Relaxed surfaces of TiMoAl6 (P4/mmm)

Miller indices refer to the conventional cell with roughly a = 3.8 Å, c = 8.4 Å. A slab's termination, or an adsorbate's site, needn't be the most stable one. Unless it was free, the lattice is the bulk crystal's, which may come from another functional.

A (112) slab (30 Al, 5 Mo and 5 Ti atoms), relaxed in r2SCAN:
40
Lattice="5.3662 0 0 0 9.9797 0 0 0 23.7651" pbc="T T F"
Al 0 8.563 7.149
Al 0 3.575 7.22
Al 1.381 1.084 7.337
Al 3.985 1.084 7.337
Al 1.391 5.992 7.289
Al 3.975 5.992 7.289
Ti 2.683 8.484 7.403
Mo 2.683 3.464 7.551
Mo 0 2.058 9.635
Al 1.343 4.558 9.601
Al 4.024 4.558 9.601
Al 2.683 7.031 9.6
Ti 0 7.079 9.587
Al 1.338 9.566 9.587
Al 4.028 9.566 9.587
Al 2.683 2.08 9.661
Al 0 0.662 11.883
Mo 2.683 0.662 11.883
Al 1.343 3.154 11.9
Al 4.023 3.154 11.9
Al 0 5.652 11.883
Ti 2.683 5.652 11.883
Al 1.343 8.149 11.865
Al 4.023 8.149 11.865
Mo 0 9.245 14.13
Al 2.683 9.223 14.104
Al 1.338 1.737 14.178
Al 4.028 1.737 14.178
Ti 0 4.224 14.178
Al 2.683 4.272 14.165
Al 1.343 6.745 14.165
Al 4.024 6.745 14.165
Mo 2.683 7.839 16.214
Al 1.381 0.24 16.428
Al 3.985 0.24 16.428
Ti 2.683 2.819 16.363
Al 1.391 5.311 16.476
Al 3.975 5.311 16.476
Al 0 7.728 16.545
Al 0 2.74 16.616

A (111) slab (60 Al, 10 Mo and 10 Ti atoms), relaxed in r2SCAN:
80
Lattice="5.3662 0 0 0 17.6633 0 0 0 27.4813" pbc="T T F"
Al 2.683 17.278 7.159
Ti 0 17.543 7.409
Al 1.347 6.179 8.035
Al 4.019 6.179 8.035
Al 1.28 15.115 7.981
Al 4.086 15.115 7.981
Al 0 3.828 8.475
Al 2.683 12.818 8.524
Mo 2.683 3.936 8.837
Mo 0 12.829 8.877
Al 1.346 1.58 9.176
Al 4.02 1.58 9.176
Al 1.312 10.503 9.204
Al 4.054 10.503 9.204
Al 2.683 8.109 9.506
Ti 0 7.956 9.781
Al 0 16.779 9.935
Ti 2.683 16.777 9.925
Al 1.348 5.534 10.553
Al 4.018 5.534 10.553
Al 1.341 14.394 10.593
Al 4.025 14.394 10.593
Al 2.683 3.139 11.223
Mo 0 3.153 11.236
Mo 2.683 12.005 11.24
Al 0 12.006 11.252
Al 1.353 9.601 11.743
Al 4.013 9.601 11.743
Al 1.335 0.764 11.797
Al 4.031 0.764 11.797
Al 0 7.191 12.378
Ti 2.683 7.216 12.393
Ti 0 16.024 12.528
Al 2.683 16.008 12.487
Al 1.339 4.786 13.102
Al 4.027 4.786 13.102
Al 1.341 13.62 13.165
Al 4.025 13.62 13.165
Al 0 2.378 13.741
Mo 2.683 2.378 13.741
Mo 0 11.21 13.741
Al 2.683 11.21 13.741
Al 1.341 8.799 14.316
Al 4.025 8.799 14.316
Al 1.339 17.634 14.379
Al 4.027 17.634 14.379
Ti 0 6.395 14.953
Al 2.683 6.411 14.994
Al 0 15.228 15.104
Ti 2.683 15.204 15.088
Al 1.335 3.992 15.684
Al 4.031 3.992 15.684
Al 1.353 12.818 15.738
Al 4.013 12.818 15.738
Mo 0 1.603 16.245
Al 0 10.414 16.23
Mo 2.683 10.414 16.241
Al 2.683 1.617 16.259
Al 1.341 8.026 16.889
Al 4.025 8.026 16.889
Al 1.348 16.885 16.928
Al 4.018 16.885 16.928
Al 0 5.641 17.547
Ti 2.683 5.643 17.557
Ti 0 14.464 17.7
Al 2.683 14.311 17.975
Al 1.346 3.176 18.305
Al 4.02 3.176 18.305
Al 1.312 11.916 18.278
Al 4.054 11.916 18.278
Mo 2.683 0.82 18.644
Mo 0 9.591 18.604
Al 0 0.928 19.006
Al 2.683 9.601 18.957
Al 1.347 16.24 19.446
Al 4.019 16.24 19.446
Al 1.28 7.305 19.501
Al 4.086 7.305 19.501
Ti 0 4.876 20.072
Al 2.683 5.141 20.323

A (113) slab (72 Al, 12 Mo and 12 Ti atoms), relaxed in r2SCAN:
96
Lattice="5.3662 0 0 0 23.2886 0 0 0 26.3328" pbc="T T F"
Ti 0 0.085 7.432
Al 2.683 0.323 7.364
Al 1.332 14.295 7.765
Al 4.034 14.295 7.765
Al 1.294 2.59 7.874
Al 4.072 2.59 7.874
Al 0 16.649 8.181
Al 2.683 4.998 8.25
Mo 2.683 16.475 8.502
Mo 0 4.825 8.566
Al 1.397 18.929 8.695
Al 3.969 18.929 8.695
Al 1.289 7.314 8.779
Al 4.077 7.314 8.779
Al 0 21.283 8.99
Al 2.683 9.736 9.077
Ti 2.683 21.467 9.163
Ti 0 9.696 9.357
Al 1.324 12.171 9.636
Al 4.042 12.171 9.636
Al 1.332 0.616 9.771
Al 4.034 0.616 9.771
Al 2.683 14.567 10.193
Mo 2.683 3.027 10.332
Mo 0 14.63 10.25
Al 0 3.041 10.357
Al 1.352 17.093 10.711
Al 4.014 17.093 10.711
Al 1.344 5.468 10.786
Al 4.022 5.468 10.786
Ti 0 19.566 11.15
Al 2.683 19.558 11.117
Al 0 7.872 11.252
Ti 2.683 7.918 11.265
Al 1.334 22.017 11.639
Al 4.032 22.017 11.639
Al 1.349 10.362 11.689
Al 4.017 10.362 11.689
Al 0 12.782 12.149
Mo 0 1.164 12.236
Al 2.683 1.193 12.214
Mo 2.683 12.779 12.152
Al 1.343 15.247 12.65
Al 4.024 15.247 12.65
Al 1.34 3.633 12.754
Al 4.026 3.633 12.754
Al 0 17.714 13.113
Ti 2.683 17.731 13.111
Ti 0 6.074 13.222
Al 2.683 6.091 13.22
Al 1.343 20.171 13.579
Al 4.023 20.171 13.579
Al 1.341 8.557 13.682
Al 4.026 8.557 13.682
Al 0 22.612 14.119
Mo 2.683 22.64 14.097
Mo 0 11.025 14.181
Al 2.683 11.023 14.184
Al 1.334 13.442 14.643
Al 4.032 13.442 14.643
Al 1.349 1.788 14.694
Al 4.017 1.788 14.694
Ti 0 15.886 15.068
Al 2.683 15.933 15.081
Al 0 4.247 15.216
Ti 2.683 4.238 15.183
Al 1.339 18.336 15.547
Al 4.027 18.336 15.547
Al 1.331 6.711 15.622
Al 4.035 6.711 15.622
Mo 0 20.778 16.001
Al 2.683 20.764 15.976
Al 0 9.238 16.14
Mo 2.683 9.175 16.083
Al 1.351 23.189 16.562
Al 4.015 23.189 16.562
Al 1.359 11.634 16.697
Al 4.007 11.634 16.697
Ti 2.683 14.108 16.976
Ti 0 2.337 17.17
Al 2.683 2.521 17.342
Al 0 14.068 17.256
Al 1.286 4.876 17.638
Al 4.081 4.876 17.638
Al 1.394 16.491 17.554
Al 3.972 16.491 17.554
Mo 0 7.329 17.831
Mo 2.683 18.98 17.767
Al 0 18.807 18.083
Al 2.683 7.156 18.152
Al 1.389 21.215 18.459
Al 3.977 21.215 18.459
Al 1.351 9.51 18.568
Al 4.015 9.51 18.568
Ti 2.683 0.431 18.901
Al 0 0.193 18.969

A (110) slab (24 Al, 4 Mo and 4 Ti atoms), relaxed in r2SCAN:
32
Lattice="5.3662 0 0 0 8.4142 0 0 0 25.4323" pbc="T T F"
Al 1.349 6.209 7.493
Al 4.017 6.209 7.493
Al 2.683 4.077 8.589
Al 0 8.354 8.552
Ti 2.683 8.318 8.707
Mo 0 4.317 8.885
Al 1.333 2.11 9.869
Al 4.033 2.11 9.869
Al 1.344 6.28 10.12
Al 4.022 6.28 10.12
Ti 0 0 11.384
Al 2.683 0.011 11.361
Al 0 4.197 11.418
Mo 2.683 4.205 11.395
Al 1.342 2.1 12.646
Al 4.024 2.1 12.646
Al 1.341 6.315 12.786
Al 4.025 6.315 12.786
Ti 2.683 0 14.049
Mo 0 4.209 14.037
Al 2.683 4.218 14.014
Al 0 8.404 14.071
Al 1.339 2.134 15.312
Al 4.027 2.134 15.312
Al 1.35 6.304 15.563
Al 4.016 6.304 15.563
Mo 2.683 4.098 16.547
Ti 0 0.096 16.726
Al 0 4.337 16.844
Al 2.683 0.06 16.88
Al 1.334 2.205 17.939
Al 4.032 2.205 17.939
